Relaxed surfaces of PrCo2P2 (I4/mmm)

Miller indices refer to the conventional cell with roughly a = 3.8 Å, c = 10.4 Å. A slab's termination, or an adsorbate's site, needn't be the most stable one. Unless it was free, the lattice is the bulk crystal's, which may come from another functional.

A (001) slab (8 Co, 8 P and 4 Pr atoms, net moment 6.1 μB), relaxed in r2SCAN:
20
Lattice="3.8486 0 0 0 7.6973 0 0 0 25.9679" pbc="T T F"
Pr 0 0 8.126
P 1.924 1.902 9.241
P 1.924 5.795 9.241
Co 1.924 3.849 10.335
Co 1.924 0 10.446
Co 0 1.935 10.369
Co 0 5.762 10.369
P 0 3.849 11.435
P 0 0 11.474
Pr 1.924 1.936 12.984
Pr 1.924 5.761 12.984
P 0 0 14.494
P 0 3.849 14.533
Co 1.924 0 15.522
Co 0 1.935 15.599
Co 1.924 3.849 15.633
Co 0 5.762 15.599
P 1.924 1.902 16.727
P 1.924 5.795 16.727
Pr 0 0 17.841

A (001) slab with H added as an adsorbate (16 Co, 1 H, 16 P and 8 Pr atoms, net moment 12.5 μB), relaxed in r2SCAN with the first 22 atoms held:
41
Lattice="7.6973 0 0 0 7.6973 0 0 0 25.9679" pbc="T T F"
Pr 0 0 6.876
Pr 3.849 0 6.876
P 1.924 1.902 7.991
P 5.773 1.902 7.991
P 1.924 5.795 7.991
P 5.773 5.795 7.991
Co 0 1.935 9.119
Co 3.849 1.935 9.119
Co 1.924 3.849 9.085
Co 5.773 3.849 9.085
Co 0 5.762 9.119
Co 3.849 5.762 9.119
Co 1.924 0 9.196
Co 5.773 0 9.196
P 0 0 10.224
P 3.849 0 10.224
P 0 3.849 10.185
P 3.849 3.849 10.185
Pr 1.924 1.936 11.734
Pr 5.773 1.936 11.734
Pr 1.924 5.761 11.734
Pr 5.773 5.761 11.734
P 3.856 0.001 13.251
P 7.689 0.001 13.251
P 3.874 3.85 13.29
P 7.67 3.851 13.29
Co 1.923 0.002 14.276
Co 5.772 0.001 14.277
Co 1.923 3.85 14.341
Co 3.862 1.933 14.353
Co 7.682 1.934 14.353
Co 5.772 3.85 14.435
Co 3.862 5.767 14.354
Co 7.682 5.767 14.354
P 1.923 1.918 15.415
P 1.923 5.783 15.416
P 5.772 1.872 15.505
P 5.772 5.829 15.506
Pr 0.099 0.002 16.711
Pr 3.747 0.002 16.711
H 1.923 0.002 18.164

A (001) slab with S added as an adsorbate (16 Co, 16 P, 8 Pr and 1 S atoms, net moment 12.4 μB), relaxed in r2SCAN with the first 22 atoms held:
41
Lattice="7.6973 0 0 0 7.6973 0 0 0 25.9679" pbc="T T F"
Pr 0 0 6.876
Pr 3.849 0 6.876
P 1.924 1.902 7.991
P 5.773 1.902 7.991
P 1.924 5.795 7.991
P 5.773 5.795 7.991
Co 0 1.935 9.119
Co 3.849 1.935 9.119
Co 1.924 3.849 9.085
Co 5.773 3.849 9.085
Co 0 5.762 9.119
Co 3.849 5.762 9.119
Co 1.924 0 9.196
Co 5.773 0 9.196
P 0 0 10.224
P 3.849 0 10.224
P 0 3.849 10.185
P 3.849 3.849 10.185
Pr 1.924 1.936 11.734
Pr 5.773 1.936 11.734
Pr 1.924 5.761 11.734
Pr 5.773 5.761 11.734
P 3.86 0 13.261
P 7.689 0 13.261
P 3.878 3.849 13.296
P 7.672 3.849 13.296
Co 1.926 0 14.283
Co 5.775 0 14.31
Co 1.926 3.849 14.338
Co 3.862 1.932 14.363
Co 7.687 1.932 14.363
Co 5.775 3.849 14.445
Co 3.862 5.765 14.364
Co 7.688 5.766 14.364
P 1.926 1.907 15.399
P 1.926 5.791 15.4
P 5.775 1.886 15.502
P 5.775 5.811 15.503
Pr 0.09 0.002 16.835
Pr 3.761 0.001 16.835
S 1.926 0.008 18.764
